Relaxed surfaces of CuTe (P63mc)

Miller indices refer to the conventional cell with roughly a = 4.0 Å, c = 7.0 Å. A slab's termination, or an adsorbate's site, needn't be the most stable one. Unless it was free, the lattice is the bulk crystal's, which may come from another functional.

A (20-23) slab (32 Cu and 32 Te atoms), relaxed in r2SCAN+rVV10 with the first 24 atoms held:
64
Lattice="7.9706 0 0 1.9927 17.5498 0 0 0 25.4919" pbc="T T F"
Cu 3.985 3.015 11.078
Cu 7.971 3.015 11.078
Te 3.985 14.831 11.163
Te 7.971 14.831 11.163
Cu 3.985 7.233 11.31
Cu 7.971 7.233 11.31
Te 1.993 1.499 11.395
Te 5.978 1.499 11.395
Cu 1.993 10.772 12.471
Cu 5.978 10.772 12.471
Te 3.985 5.038 12.556
Te 7.971 5.038 12.556
Cu 1.993 14.989 12.703
Cu 5.978 14.989 12.703
Te 3.985 9.256 12.789
Te 7.971 9.256 12.789
Cu 1.993 0.979 13.865
Cu 5.978 0.979 13.865
Te 1.993 12.795 13.95
Te 5.978 12.795 13.95
Cu 1.993 5.196 14.097
Cu 5.978 5.196 14.097
Te 1.993 17.013 14.182
Te 5.978 17.013 14.182
Te 1.992 16.541 8.244
Te 5.978 16.479 8.308
Te 4.008 3.407 8.419
Te 7.949 3.433 8.423
Cu 3.985 1.098 9.488
Cu 7.97 1.12 9.484
Te 1.993 6.743 9.696
Te 5.978 6.754 9.697
Cu 1.998 4.119 9.809
Te 1.986 11.123 9.803
Te 5.987 11.13 9.814
Cu 3.968 16.974 9.764
Cu 7.987 16.973 9.766
Cu 5.973 4.146 9.876
Cu 3.979 12.4 10.57
Cu 7.979 12.364 10.687
Cu 1.996 8.861 10.982
Cu 5.976 8.863 11.002
Te 1.988 3.003 15.231
Cu 3.964 8.755 15.294
Cu 7.96 8.78 15.303
Te 5.969 2.953 15.355
Te 1.972 7.228 15.485
Te 5.969 7.276 15.492
Cu 3.983 12.899 15.529
Cu 7.976 12.968 15.536
Te 3.38 10.735 16.712
Te 8.54 10.775 16.702
Cu 2.054 16.527 16.665
Cu 5.942 16.559 16.673
Cu 1.979 5.087 16.836
Te 7.971 15.094 16.834
Cu 3.935 3.288 16.94
Cu 8.007 3.275 16.934
Cu 5.986 5.081 16.852
Te 4.007 14.945 16.917
Te 0.604 1.025 18.064
Te 3.378 1.038 18.078
Te 3.973 5.342 18.368
Te 7.976 5.298 18.401

A (11-23) slab (14 Cu and 14 Te atoms), relaxed in r2SCAN+rVV10 with the first 10 atoms held:
28
Lattice="6.9028 0 0 3.4514 9.27 0 0 0 25.0139" pbc="T T F"
Cu 1.15 1.431 10.937
Te 4.602 4.632 11.03
Cu 2.301 5.424 11.699
Te 5.752 8.624 11.792
Cu 4.602 0.146 12.46
Te 8.053 3.347 12.553
Cu 5.752 4.139 13.222
Te 9.204 7.339 13.315
Cu 4.602 8.131 13.983
Te 4.602 2.062 14.076
Te 4.579 7.058 7.708
Te 2.236 1.91 8.347
Cu 9.618 7.637 9.211
Cu 4.749 9.029 9.216
Te 7.904 5.906 9.452
Cu 4.208 2.493 9.758
Cu 5.564 6.757 10.03
Cu 2.058 3.698 10.051
Te 5.728 0.605 10.275
Cu 2.346 2.92 14.803
Te 5.621 6.02 14.819
Cu 7.938 6.894 15.506
Te 1.462 0.667 15.712
Cu 4.545 3.964 15.87
Cu 5.671 1.585 16.381
Te 1.925 4.709 16.486
Te 7.442 8.991 16.828
Te 6.376 3.618 17.649
